Relaxed structures from a DFT study of the Si vacancy at the C core of the basal 90° Shockley partial in SiC (P63mc)

They can include metastable forms and reference structures, such as a clean host or a free molecule. Learned potentials proposed many of the starting structures, and made any amorphous part.

The defect in the dipole's cell (C448Si447, charge -1, net moment 1 μB), relaxed in r2SCAN:
895
Lattice="19.5527 -20.1928 -1.5565 17.7566 20.1928 1.5522 0 0 12.3107" pbc="T T T"
C 17.575 -17.965 -0.021
Si 19.367 -17.341 -0.019
C 19.45 -15.447 -0.017
Si 15.936 -14.795 -0.014
Si 21.239 -14.822 -0.019
C 15.967 -12.905 -0.013
C 21.279 -12.919 -0.018
Si 14.202 -12.274 -0.011
Si 19.509 -12.287 -0.016
Si 24.851 -12.316 -0.025
C 14.202 -10.401 -0.009
C 19.518 -10.395 -0.014
C 24.865 -10.402 -0.019
Si 12.426 -9.787 -0.004
Si 17.74 -9.765 -0.012
Si 23.083 -9.758 -0.016
Si 28.431 -9.771 -0.02
C 12.412 -7.916 -0.002
C 17.72 -7.872 -0.011
C 23.076 -7.846 -0.014
C 28.442 -7.838 -0.013
Si 8.888 -7.343 -0.007
Si 14.169 -7.28 -0.006
Si 19.488 -7.24 -0.013
Si 24.858 -7.201 -0.013
Si 30.235 -7.212 -0.021
C 8.896 -5.499 -0.007
C 14.13 -5.404 -0.005
C 19.435 -5.35 -0.013
C 24.829 -5.288 -0.009
C 30.262 -5.293 -0.024
Si 5.432 -4.783 -0.007
Si 10.629 -4.836 -0.004
Si 15.87 -4.746 -0.01
Si 21.199 -4.706 -0.015
Si 32.085 -4.693 -0.014
Si 26.619 -4.621 0.026
C 10.622 -2.971 -0.006
C 5.534 -2.885 -0.012
C 15.766 -2.855 -0.012
C 21.082 -2.81 -0.019
C 32.166 -2.786 -0.02
Si 13.973 -2.252 -0.012
Si 3.827 -2.223 0.006
Si 19.259 -2.197 -0.016
Si 24.639 -2.116 0.006
Si 30.377 -2.11 -0.032
C 4.13 -0.336 0.031
C 19.044 -0.312 -0.016
C 36.021 -0.302 -0.015
C 26.563 -2.685 0.087
Si 8.906 -2.268 0.056
Si 6.047 0.256 0.075
Si 27.166 0.537 0.367
Si 9.251 -0.034 1.243
Si 25.074 0.536 1.398
C 8.922 1.998 1.417
C 20.224 -17.979 1.521
Si 22.032 -17.361 1.522
C 22.113 -15.463 1.519
C 16.803 -15.433 1.524
Si 18.582 -14.809 1.522
Si 23.914 -14.849 1.513
C 13.322 -12.882 1.529
C 18.62 -12.912 1.523
C 23.949 -12.938 1.515
Si 16.854 -12.281 1.525
Si 22.176 -12.295 1.52
C 11.546 -10.41 1.534
C 16.857 -10.398 1.526
C 22.189 -10.394 1.523
C 27.537 -10.418 1.518
Si 9.771 -9.802 1.538
Si 15.082 -9.775 1.53
Si 20.407 -9.762 1.525
Si 25.76 -9.76 1.52
C 9.764 -7.94 1.538
C 15.062 -7.893 1.53
C 20.39 -7.862 1.526
C 25.762 -7.836 1.525
Si 11.524 -7.31 1.536
Si 16.822 -7.255 1.528
Si 22.167 -7.226 1.525
Si 27.549 -7.193 1.53
C 6.249 -5.458 1.54
C 11.502 -5.444 1.538
C 16.771 -5.37 1.528
C 22.118 -5.331 1.525
C 27.558 -5.271 1.542
Si 8.025 -4.899 1.522
Si 13.238 -4.783 1.532
Si 18.523 -4.725 1.525
Si 23.891 -4.677 1.528
Si 29.386 -4.66 1.529
C 8.046 -3.085 1.504
C 2.907 -2.861 1.538
C 13.164 -2.898 1.534
C 18.406 -2.832 1.523
C 23.773 -2.782 1.529
C 29.456 -2.761 1.53
Si 11.391 -2.308 1.531
Si 16.597 -2.216 1.526
Si 21.934 -2.174 1.524
Si 33.123 -2.175 1.523
C 11.094 -0.44 1.516
C 1.364 -0.314 1.529
C 16.352 -0.333 1.524
C 21.685 -0.291 1.52
C 33.362 -0.282 1.494
Si 3.184 0.304 1.535
Si 14.505 0.275 1.528
Si 19.882 0.329 1.526
Si 35.165 0.336 1.514
Si 29.925 0.393 1.52
C 3.348 2.197 1.537
C 14.36 2.169 1.523
C 19.717 2.222 1.529
C 24.906 2.388 1.547
Si 10.707 2.692 1.494
Si 5.172 2.793 1.536
Si 16.134 2.813 1.526
Si 21.461 2.867 1.532
Si 31.855 2.893 1.541
C 10.664 4.618 1.517
C 5.241 4.695 1.529
C 16.055 4.706 1.53
C 21.389 4.752 1.54
C 31.917 4.779 1.541
Si 7.052 5.287 1.504
Si 12.447 5.288 1.525
Si 17.826 5.353 1.534
Si 23.141 5.408 1.549
Si 28.421 5.46 1.548
C 7.074 7.216 1.522
C 12.433 7.207 1.532
C 17.792 7.25 1.539
C 23.115 7.287 1.55
C 28.422 7.324 1.546
Si 10.647 7.837 1.529
Si 16.005 7.865 1.536
Si 21.338 7.893 1.544
C 10.654 9.761 1.536
C 16.005 9.762 1.54
C 21.329 9.771 1.545
Si 14.227 10.395 1.539
Si 19.559 10.403 1.544
Si 24.867 10.394 1.549
C 14.253 12.304 1.543
C 19.578 12.294 1.547
Si 16.044 12.929 1.545
Si 21.356 12.914 1.55
C 16.103 14.824 1.548
Si 17.903 15.454 1.55
Si 16.268 17.995 1.547
Si 6.375 -2.36 1.573
Si 27.662 -2.094 1.603
C 30.079 2.288 1.556
Si 26.658 2.993 1.599
C 26.66 4.848 1.574
Si 26.647 7.921 1.554
C 26.642 9.782 1.55
C 24.868 12.261 1.551
C 21.406 14.798 1.552
C 18.018 17.35 1.551
C 28.154 -0.24 1.733
C 6.748 -0.528 1.782
C 8.229 -0.572 2.628
Si 8.783 -2.385 3.018
Si 24.681 -2.12 3.038
C 30.82 -0.25 3.011
C 24.406 -0.237 2.994
Si 22.548 0.361 3.039
Si 32.566 0.359 3.047
Si 7.919 2.679 2.978
C 7.945 4.617 3.022
C 17.573 -17.965 3.061
Si 19.365 -17.343 3.062
C 19.449 -15.449 3.062
Si 15.946 -14.782 3.064
Si 21.239 -14.823 3.06
C 15.973 -12.897 3.065
C 21.279 -12.92 3.059
Si 14.204 -12.276 3.069
Si 19.509 -12.288 3.062
Si 24.853 -12.318 3.053
C 14.203 -10.403 3.069
C 19.518 -10.396 3.064
C 24.866 -10.403 3.059
Si 12.428 -9.789 3.071
Si 17.74 -9.766 3.066
Si 23.084 -9.759 3.061
Si 28.43 -9.771 3.06
C 12.414 -7.921 3.069
C 17.719 -7.874 3.066
C 23.076 -7.846 3.063
C 28.442 -7.837 3.07
Si 8.883 -7.34 3.079
Si 14.17 -7.282 3.068
Si 19.487 -7.241 3.065
Si 24.859 -7.203 3.064
Si 30.235 -7.212 3.072
C 8.88 -5.491 3.077
C 14.132 -5.407 3.066
C 19.434 -5.352 3.064
C 24.832 -5.291 3.064
C 30.265 -5.293 3.08
Si 5.412 -4.811 3.091
Si 10.615 -4.829 3.071
Si 15.87 -4.746 3.066
Si 21.197 -4.708 3.063
Si 32.092 -4.701 3.072
Si 26.622 -4.624 3.071
C 5.488 -2.936 3.108
C 10.567 -2.941 3.07
C 15.765 -2.854 3.065
C 21.076 -2.815 3.061
C 32.187 -2.804 3.075
C 26.571 -2.69 3.074
Si 3.784 -2.241 3.09
Si 13.97 -2.25 3.072
Si 19.256 -2.198 3.061
Si 30.416 -2.114 3.066
C 13.665 -0.372 3.097
C 3.956 -0.345 3.094
C 19.029 -0.314 3.053
C 36.002 -0.302 3.062
Si 5.746 0.241 3.141
Si 11.773 0.208 3.127
Si 0.505 0.321 3.073
Si 17.219 0.309 3.056
C 6.045 2.13 3.062
C 11.636 2.103 3.063
C 17.057 2.202 3.061
C 22.348 2.249 3.073
C 32.708 2.254 3.073
C 27.522 2.377 3.146
Si 13.428 2.768 3.066
Si 18.812 2.842 3.065
Si 24.065 2.932 3.096
Si 34.484 2.869 3.071
Si 29.273 2.999 3.091
C 13.362 4.668 3.066
C 18.732 4.73 3.072
C 24.025 4.804 3.099
C 29.295 4.851 3.083
Si 9.746 5.253 3.053
Si 15.142 5.326 3.07
Si 20.492 5.376 3.078
Si 25.778 5.449 3.108
Si 31.066 5.436 3.081
C 9.752 7.191 3.066
C 15.114 7.232 3.075
C 20.459 7.265 3.082
C 25.766 7.315 3.096
Si 7.974 7.848 3.065
Si 13.324 7.848 3.073
Si 18.678 7.879 3.078
Si 23.991 7.91 3.09
Si 29.307 7.921 3.086
C 13.328 9.758 3.077
C 18.671 9.767 3.081
C 23.982 9.776 3.088
Si 11.55 10.409 3.076
Si 16.897 10.398 3.08
Si 22.209 10.396 3.086
C 11.569 12.336 3.081
C 16.922 12.298 3.083
C 22.215 12.273 3.089
Si 13.368 12.946 3.081
Si 18.705 12.923 3.086
Si 23.987 12.874 3.089
C 13.416 14.848 3.082
C 18.762 14.813 3.089
Si 20.552 15.438 3.091
Si 15.229 15.466 3.085
C 15.335 17.365 3.084
Si 18.928 17.983 3.088
Si 27.874 0.564 3.44
Si 8.287 0.201 4.352
Si 29.97 0.539 4.469
C 8.768 2.068 4.523
C 20.226 -17.978 4.602
Si 22.033 -17.359 4.604
C 22.114 -15.462 4.598
C 16.801 -15.435 4.602
Si 18.581 -14.81 4.602
Si 23.916 -14.847 4.592
C 13.318 -12.889 4.608
C 18.62 -12.913 4.602
C 23.95 -12.937 4.592
Si 16.854 -12.281 4.605
Si 22.176 -12.296 4.598
C 11.546 -10.407 4.61
C 16.858 -10.398 4.606
C 22.189 -10.394 4.6
C 27.536 -10.42 4.596
Si 9.77 -9.8 4.617
Si 15.082 -9.774 4.607
Si 20.408 -9.761 4.602
Si 25.76 -9.76 4.599
C 9.762 -7.937 4.619
C 15.061 -7.892 4.607
C 20.392 -7.86 4.603
C 25.761 -7.834 4.603
Si 11.527 -7.319 4.605
Si 16.822 -7.256 4.605
Si 22.169 -7.224 4.602
Si 27.545 -7.184 4.609
C 6.256 -5.456 4.626
C 11.509 -5.46 4.599
C 16.771 -5.372 4.604
C 22.125 -5.326 4.602
C 27.535 -5.247 4.621
Si 8.018 -4.862 4.614
Si 13.246 -4.797 4.606
Si 18.524 -4.726 4.602
Si 23.903 -4.67 4.601
Si 29.341 -4.609 4.605
C 8.046 -3.013 4.604
C 2.895 -2.861 4.633
C 13.179 -2.92 4.603
C 18.409 -2.833 4.601
C 23.808 -2.766 4.592
C 29.339 -2.633 4.602
Si 11.408 -2.364 4.626
Si 6.367 -2.284 4.646
Si 16.606 -2.217 4.601
Si 21.946 -2.172 4.593
Si 33.134 -2.176 4.606
C 1.336 -0.314 4.623
C 16.39 -0.332 4.597
C 21.686 -0.292 4.567
C 33.365 -0.284 4.602
Si 3.143 0.304 4.641
Si 14.568 0.281 4.602
Si 19.882 0.328 4.583
Si 35.166 0.335 4.611
Si 25.114 0.388 4.593
C 3.347 2.195 4.619
C 14.382 2.174 4.597
C 19.712 2.221 4.602
C 24.952 2.286 4.628
C 30.138 2.39 4.619
Si 10.658 2.663 4.587
Si 5.18 2.792 4.615
Si 16.145 2.819 4.601
Si 21.454 2.867 4.608
Si 31.889 2.936 4.615
C 10.642 4.604 4.598
C 5.243 4.694 4.605
C 16.062 4.71 4.607
C 21.387 4.753 4.616
C 26.657 4.835 4.649
C 31.937 4.808 4.617
Si 7.057 5.273 4.588
Si 12.438 5.281 4.603
Si 17.83 5.355 4.612
Si 23.135 5.421 4.626
Si 28.421 5.449 4.632
C 7.077 7.208 4.601
C 12.429 7.205 4.609
C 17.794 7.251 4.617
C 23.111 7.295 4.628
C 28.422 7.317 4.627
Si 10.645 7.839 4.607
Si 16.007 7.866 4.614
Si 21.335 7.895 4.623
Si 26.648 7.92 4.633
C 10.654 9.762 4.613
C 16.005 9.763 4.618
C 21.326 9.771 4.625
C 26.642 9.78 4.63
Si 14.227 10.398 4.616
Si 19.556 10.4 4.623
Si 24.866 10.392 4.628
C 14.252 12.307 4.62
C 19.572 12.29 4.626
C 24.865 12.259 4.63
Si 16.043 12.93 4.622
Si 21.348 12.905 4.629
C 16.101 14.825 4.625
C 21.39 14.784 4.633
Si 17.901 15.454 4.628
C 18.013 17.352 4.629
Si 16.262 17.994 4.625
Si 27.379 -2.065 4.669
C 6.53 -0.391 4.689
Si 26.664 2.974 4.673
C 10.996 -0.537 4.78
C 26.89 -0.233 4.794
C 9.473 -0.564 5.5
C 17.576 -17.965 6.138
Si 19.369 -17.342 6.142
C 19.451 -15.448 6.14
Si 15.936 -14.795 6.141
Si 21.241 -14.823 6.139
C 15.967 -12.905 6.142
C 21.28 -12.919 6.138
Si 14.203 -12.274 6.144
Si 19.51 -12.288 6.14
Si 24.853 -12.319 6.133
C 14.203 -10.402 6.146
C 19.519 -10.395 6.141
C 24.865 -10.403 6.137
Si 12.428 -9.79 6.149
Si 17.74 -9.765 6.143
Si 23.084 -9.759 6.139
Si 28.431 -9.771 6.136
C 12.413 -7.92 6.147
C 17.719 -7.873 6.144
C 23.076 -7.846 6.141
C 28.442 -7.838 6.142
Si 14.17 -7.283 6.147
Si 19.488 -7.241 6.142
Si 24.858 -7.201 6.142
Si 30.235 -7.212 6.135
C 14.133 -5.409 6.146
C 19.436 -5.351 6.141
C 24.829 -5.288 6.147
C 30.263 -5.293 6.131
Si 15.874 -4.748 6.143
Si 21.2 -4.706 6.14
Si 32.085 -4.693 6.142
C 15.775 -2.858 6.141
C 21.085 -2.811 6.135
C 32.167 -2.786 6.136
Si 8.99 -2.353 6.053
Si 13.987 -2.254 6.142
Si 19.263 -2.198 6.137
Si 30.378 -2.11 6.123
C 13.767 -0.37 6.144
C 19.053 -0.312 6.133
C 24.227 -0.261 6.096
C 36.015 -0.303 6.148
C 30.643 -0.218 6.076
Si 17.238 0.31 6.136
Si 22.482 0.352 6.119
Si 32.499 0.369 6.121
C 11.67 2.108 6.12
C 17.061 2.203 6.141
C 22.339 2.248 6.143
Si 7.92 2.689 6.112
Si 13.446 2.782 6.13
Si 18.816 2.841 6.144
Si 24.059 2.936 6.15
C 7.949 4.622 6.133
C 13.371 4.678 6.141
Si 9.748 5.261 6.137
Si 15.148 5.332 6.145
C 9.753 7.195 6.145
Si 7.974 7.847 6.145
Si 13.326 7.849 6.148
Si 8.88 -7.325 6.159
C 8.887 -5.468 6.158
Si 10.649 -4.88 6.155
Si 5.426 -4.78 6.166
Si 26.619 -4.621 6.182
C 10.664 -3.056 6.154
C 5.515 -2.902 6.182
C 26.563 -2.685 6.242
Si 3.802 -2.223 6.176
Si 24.639 -2.116 6.161
C 3.981 -0.331 6.183
Si 11.944 0.214 6.178
Si 0.506 0.323 6.166
Si 5.822 0.266 6.232
C 6.055 2.16 6.16
C 32.696 2.256 6.152
C 27.51 2.355 6.224
Si 29.264 2.947 6.173
Si 34.48 2.866 6.154
C 18.734 4.73 6.151
C 24.022 4.806 6.158
C 29.289 4.82 6.168
Si 20.494 5.376 6.157
Si 25.777 5.446 6.182
Si 31.059 5.426 6.159
C 15.118 7.235 6.152
C 20.46 7.266 6.162
C 25.766 7.313 6.173
Si 18.679 7.88 6.158
Si 23.99 7.91 6.168
Si 29.306 7.924 6.163
C 13.331 9.757 6.154
C 18.671 9.768 6.161
C 23.982 9.777 6.168
Si 11.552 10.405 6.154
Si 16.897 10.399 6.159
Si 22.21 10.398 6.165
C 11.575 12.325 6.159
C 16.921 12.298 6.162
C 22.217 12.276 6.168
Si 13.371 12.943 6.161
Si 18.703 12.923 6.165
Si 23.991 12.877 6.171
C 13.422 14.845 6.165
C 18.759 14.813 6.17
Si 20.548 15.439 6.176
Si 15.232 15.465 6.166
C 15.342 17.364 6.167
Si 18.918 17.983 6.176
Si 27.165 0.537 6.522
Si 9.237 0.101 7.372
Si 25.072 0.536 7.553
C 8.932 2.024 7.614
C 20.229 -17.976 7.684
Si 22.04 -17.36 7.685
C 22.115 -15.462 7.679
C 16.802 -15.432 7.679
Si 23.917 -14.852 7.674
Si 18.581 -14.808 7.678
C 13.322 -12.881 7.684
C 18.62 -12.911 7.678
C 23.949 -12.939 7.674
Si 16.854 -12.281 7.68
Si 22.176 -12.296 7.676
C 11.546 -10.406 7.69
C 16.858 -10.398 7.681
C 22.189 -10.394 7.678
C 27.538 -10.418 7.674
Si 9.769 -9.797 7.694
Si 15.082 -9.775 7.685
Si 20.407 -9.762 7.68
Si 25.76 -9.761 7.676
C 9.764 -7.933 7.694
C 15.062 -7.893 7.686
C 20.39 -7.862 7.681
C 25.762 -7.836 7.68
Si 11.532 -7.326 7.693
Si 16.822 -7.256 7.683
Si 22.167 -7.227 7.68
Si 27.549 -7.193 7.686
C 11.519 -5.475 7.695
C 6.289 -5.407 7.701
C 16.773 -5.372 7.682
C 22.118 -5.331 7.68
C 27.558 -5.271 7.698
Si 8.064 -4.78 7.7
Si 13.246 -4.79 7.686
Si 18.526 -4.726 7.68
Si 23.891 -4.677 7.683
Si 29.386 -4.66 7.684
C 2.911 -2.854 7.714
C 8.164 -2.871 7.7
C 13.182 -2.905 7.681
C 18.414 -2.834 7.677
C 23.773 -2.782 7.684
C 29.456 -2.761 7.685
Si 11.408 -2.326 7.683
Si 6.444 -2.229 7.696
Si 16.611 -2.218 7.679
Si 21.935 -2.174 7.68
Si 33.122 -2.175 7.681
C 11.127 -0.452 7.682
C 6.706 -0.399 7.688
C 1.356 -0.311 7.712
C 16.403 -0.333 7.679
C 21.686 -0.292 7.676
C 33.362 -0.282 7.653
Si 3.175 0.307 7.724
Si 14.587 0.281 7.681
Si 19.884 0.328 7.681
Si 35.166 0.336 7.677
Si 29.925 0.393 7.675
C 3.349 2.201 7.701
C 14.38 2.174 7.675
C 19.717 2.221 7.684
C 30.079 2.288 7.711
C 24.905 2.388 7.702
Si 10.726 2.71 7.657
Si 5.175 2.806 7.69
Si 16.146 2.82 7.68
Si 21.461 2.867 7.687
Si 31.855 2.893 7.696
C 10.671 4.63 7.672
C 5.241 4.704 7.687
C 16.061 4.711 7.685
C 21.39 4.752 7.696
C 26.66 4.849 7.729
C 31.917 4.78 7.697
Si 7.057 5.279 7.675
Si 12.453 5.296 7.68
Si 17.83 5.356 7.69
Si 23.141 5.408 7.706
Si 28.421 5.461 7.704
C 7.077 7.212 7.684
C 12.435 7.213 7.687
C 17.794 7.252 7.695
C 23.115 7.288 7.707
C 28.422 7.325 7.702
Si 10.647 7.839 7.686
Si 16.007 7.867 7.693
Si 21.339 7.895 7.702
Si 26.647 7.922 7.71
C 10.655 9.762 7.692
C 16.005 9.763 7.697
C 21.33 9.774 7.705
C 26.641 9.782 7.708
Si 14.227 10.396 7.695
Si 19.559 10.403 7.701
Si 24.867 10.398 7.708
C 14.253 12.305 7.7
C 19.578 12.294 7.704
C 24.868 12.266 7.71
Si 16.044 12.929 7.702
Si 21.355 12.915 7.707
C 16.102 14.824 7.706
C 21.403 14.796 7.713
Si 17.902 15.455 7.71
C 18.014 17.351 7.717
Si 16.265 17.995 7.709
Si 27.662 -2.094 7.758
Si 26.657 2.993 7.755
C 28.154 -0.24 7.888
C 24.405 -0.237 9.15
C 17.571 -17.963 9.216
Si 19.364 -17.339 9.218
C 19.447 -15.446 9.217
Si 15.946 -14.781 9.219
Si 21.238 -14.821 9.215
C 15.973 -12.897 9.221
C 21.278 -12.918 9.215
Si 14.205 -12.275 9.224
Si 19.508 -12.287 9.218
Si 24.854 -12.319 9.21
C 14.204 -10.403 9.225
C 19.518 -10.395 9.219
C 24.866 -10.404 9.215
Si 12.429 -9.79 9.229
Si 17.739 -9.766 9.221
Si 23.084 -9.759 9.217
Si 28.431 -9.77 9.216
C 12.417 -7.923 9.232
C 17.718 -7.874 9.222
C 23.076 -7.846 9.219
C 28.442 -7.837 9.225
Si 8.883 -7.317 9.23
Si 14.172 -7.282 9.225
Si 19.487 -7.242 9.22
Si 24.859 -7.203 9.219
Si 30.235 -7.212 9.227
C 8.891 -5.456 9.234
C 14.135 -5.407 9.224
C 19.434 -5.352 9.22
C 24.832 -5.291 9.219
C 30.264 -5.293 9.236
Si 5.446 -4.759 9.242
Si 10.642 -4.847 9.227
Si 15.875 -4.747 9.222
Si 21.198 -4.708 9.219
Si 32.091 -4.7 9.227
Si 26.622 -4.624 9.226
C 10.656 -3.005 9.225
C 5.563 -2.869 9.249
C 15.777 -2.857 9.219
C 21.078 -2.816 9.218
C 32.185 -2.804 9.231
C 26.571 -2.69 9.229
Si 13.988 -2.251 9.218
Si 3.838 -2.215 9.245
Si 19.259 -2.199 9.219
Si 24.68 -2.12 9.193
Si 30.415 -2.114 9.222
C 13.747 -0.37 9.218
C 19.038 -0.315 9.215
C 30.819 -0.25 9.166
C 36.007 -0.3 9.229
Si 11.908 0.216 9.19
Si 0.515 0.324 9.247
Si 5.944 0.281 9.211
Si 17.235 0.309 9.22
Si 22.547 0.361 9.196
Si 32.564 0.359 9.204
C 11.669 2.107 9.202
C 6.071 2.164 9.209
C 17.061 2.203 9.219
C 22.348 2.248 9.229
C 32.707 2.255 9.229
Si 7.933 2.641 9.163
Si 13.446 2.779 9.216
Si 18.815 2.843 9.222
Si 34.483 2.871 9.228
Si 29.273 2.999 9.246
C 7.96 4.596 9.199
C 13.37 4.675 9.219
C 18.734 4.731 9.228
C 29.295 4.852 9.238
Si 9.749 5.25 9.211
Si 15.147 5.331 9.226
Si 20.493 5.377 9.234
Si 31.066 5.437 9.236
C 9.754 7.189 9.223
C 15.116 7.235 9.23
C 20.459 7.267 9.239
Si 7.976 7.848 9.222
Si 13.324 7.847 9.229
Si 18.679 7.882 9.235
Si 23.991 7.913 9.246
Si 29.306 7.923 9.242
C 13.328 9.758 9.234
C 18.673 9.77 9.239
C 23.984 9.779 9.245
Si 11.55 10.409 9.232
Si 16.898 10.4 9.237
Si 22.216 10.408 9.243
C 11.569 12.336 9.237
C 16.924 12.299 9.24
C 22.23 12.292 9.245
Si 13.368 12.946 9.237
Si 18.707 12.927 9.243
Si 24.006 12.908 9.249
C 13.415 14.848 9.239
C 18.766 14.816 9.248
Si 15.228 15.467 9.243
C 15.334 17.365 9.244
Si 9 -2.23 9.345
C 4.069 -0.327 9.257
C 27.522 2.377 9.301
Si 24.064 2.932 9.252
C 24.025 4.804 9.255
Si 25.777 5.449 9.263
C 25.766 7.315 9.252
Si 20.557 15.447 9.254
Si 18.93 17.987 9.258
Si 27.873 0.564 9.595
C 9.451 -0.544 10.223
C 10.979 -0.489 10.648
C 8.439 0.344 10.595
Si 29.968 0.539 10.624
Si 23.916 -14.852 10.746
C 23.949 -12.939 10.748
C 23.807 -2.766 10.748
C 21.686 -0.292 10.726
Si 19.882 0.328 10.745
Si 25.114 0.388 10.749
C 8.749 1.902 10.73
Si 10.665 2.62 10.733
C 10.634 4.577 10.748
Si 7.063 5.271 10.744
C 20.229 -17.975 10.753
Si 22.037 -17.358 10.753
C 22.114 -15.461 10.752
C 16.8 -15.434 10.758
Si 18.58 -14.808 10.757
C 13.319 -12.889 10.763
C 18.619 -12.912 10.757
Si 16.853 -12.28 10.76
Si 22.176 -12.296 10.753
C 11.547 -10.408 10.767
C 16.857 -10.397 10.762
C 22.189 -10.394 10.755
C 27.537 -10.42 10.751
Si 9.771 -9.799 10.767
Si 15.082 -9.773 10.763
Si 20.408 -9.761 10.758
Si 25.76 -9.76 10.754
C 9.766 -7.937 10.764
C 15.061 -7.891 10.765
C 20.392 -7.86 10.759
C 25.761 -7.834 10.758
Si 11.528 -7.315 10.769
Si 16.822 -7.255 10.762
Si 22.169 -7.224 10.758
Si 27.545 -7.184 10.764
C 11.511 -5.454 10.77
C 6.277 -5.436 10.774
C 16.771 -5.371 10.762
C 22.125 -5.325 10.758
C 27.535 -5.247 10.776
Si 8.044 -4.832 10.784
Si 13.247 -4.792 10.763
Si 18.524 -4.726 10.759
Si 23.903 -4.67 10.757
Si 29.341 -4.609 10.761
C 8.117 -2.98 10.806
C 13.189 -2.911 10.761
C 2.919 -2.849 10.777
C 18.408 -2.833 10.758
C 29.338 -2.633 10.757
Si 11.422 -2.345 10.755
Si 6.482 -2.223 10.775
Si 16.605 -2.217 10.76
Si 21.946 -2.172 10.75
Si 33.133 -2.176 10.762
Si 27.379 -2.065 10.824
C 1.391 -0.31 10.784
C 6.909 -0.267 10.756
C 16.39 -0.333 10.759
C 33.362 -0.283 10.758
Si 3.234 0.306 10.795
Si 14.57 0.28 10.753
Si 35.163 0.337 10.768
C 3.37 2.197 10.78
C 14.384 2.174 10.753
C 19.712 2.221 10.76
C 24.953 2.286 10.783
C 30.137 2.39 10.774
Si 5.203 2.781 10.771
Si 16.147 2.819 10.758
Si 21.454 2.867 10.765
Si 31.888 2.936 10.77
Si 26.664 2.974 10.828
C 5.251 4.687 10.767
C 16.062 4.71 10.763
C 21.387 4.753 10.772
C 26.658 4.835 10.805
C 31.936 4.809 10.772
Si 12.435 5.269 10.757
Si 17.83 5.355 10.768
Si 23.134 5.421 10.781
Si 28.421 5.45 10.787
C 7.078 7.207 10.757
C 12.426 7.197 10.764
C 17.794 7.252 10.772
C 23.111 7.296 10.783
C 28.422 7.318 10.782
Si 10.645 7.837 10.762
Si 16.007 7.867 10.77
Si 21.337 7.899 10.778
Si 26.647 7.921 10.788
C 10.654 9.761 10.769
C 16.005 9.763 10.774
C 21.33 9.777 10.779
C 26.641 9.781 10.784
Si 14.227 10.397 10.772
Si 19.561 10.407 10.778
Si 24.868 10.4 10.783
C 14.253 12.307 10.776
C 19.583 12.299 10.781
C 24.871 12.271 10.784
Si 16.044 12.931 10.778
Si 21.362 12.923 10.784
C 16.102 14.826 10.781
C 21.417 14.807 10.789
Si 17.903 15.457 10.785
C 18.015 17.354 10.791
Si 16.263 17.996 10.785
C 26.89 -0.233 10.949
C 30.641 -0.218 12.231
Si 11.83 0.212 12.243
C 13.687 -0.374 12.266
C 24.228 -0.261 12.252
Si 0.516 0.325 12.307
Si 17.223 0.309 12.3
Si 22.483 0.352 12.276
Si 32.497 0.37 12.275
C 6.089 2.147 12.337
C 11.661 2.102 12.268
C 17.057 2.202 12.3
C 22.339 2.248 12.299
C 32.695 2.256 12.307
Si 7.934 2.677 12.271
Si 13.439 2.772 12.284
Si 18.814 2.84 12.302
Si 24.059 2.937 12.305
Si 29.264 2.947 12.329
Si 34.478 2.868 12.308
C 7.955 4.613 12.278
C 13.365 4.669 12.295
C 18.733 4.729 12.307
C 24.022 4.806 12.313
C 29.289 4.82 12.324
Si 9.748 5.25 12.288
Si 15.144 5.327 12.3
Si 20.493 5.375 12.311
Si 25.777 5.446 12.337
Si 31.059 5.426 12.314
C 9.754 7.189 12.299
C 15.115 7.232 12.306
C 20.459 7.266 12.315
C 25.766 7.314 12.328
Si 7.975 7.847 12.297
Si 13.324 7.844 12.303
Si 18.678 7.881 12.312
Si 23.991 7.911 12.322
Si 29.307 7.923 12.319
C 13.33 9.754 12.308
C 18.673 9.769 12.315
C 23.984 9.778 12.32
Si 11.552 10.404 12.309
Si 16.898 10.4 12.313
Si 22.213 10.403 12.319
C 11.575 12.325 12.314
C 16.924 12.3 12.316
C 22.225 12.284 12.322
Si 13.371 12.943 12.316
Si 18.708 12.927 12.319
Si 23.999 12.891 12.323
C 13.421 14.844 12.32
C 18.768 14.817 12.322
Si 20.559 15.449 12.325
Si 15.231 15.465 12.32
C 15.34 17.364 12.323
Si 18.938 17.988 12.327
C 27.51 2.354 12.38
